Relaxed surfaces of BiSbOS2 (P4/nmm)

Miller indices refer to the conventional cell with roughly a = 3.9 Å, c = 13.7 Å. A slab's termination, or an adsorbate's site, needn't be the most stable one. Unless it was free, the lattice is the bulk crystal's, which may come from another functional.

A (001) slab (2 Bi, 2 O, 4 S and 2 Sb atoms), relaxed in r2SCAN+D4 with the first 4 atoms held:
10
Lattice="3.8938 0 0 0 3.8938 0 0 0 25.0098" pbc="T T F"
Bi 0.973 0.973 11.234
O 2.92 0.973 12.505
O 0.973 2.92 12.505
Bi 2.92 2.92 13.776
S 0.973 0.973 7.287
Sb 2.92 2.92 7.498
S 2.92 2.92 9.882
S 0.973 0.973 15.128
Sb 0.973 0.973 17.512
S 2.92 2.92 17.723
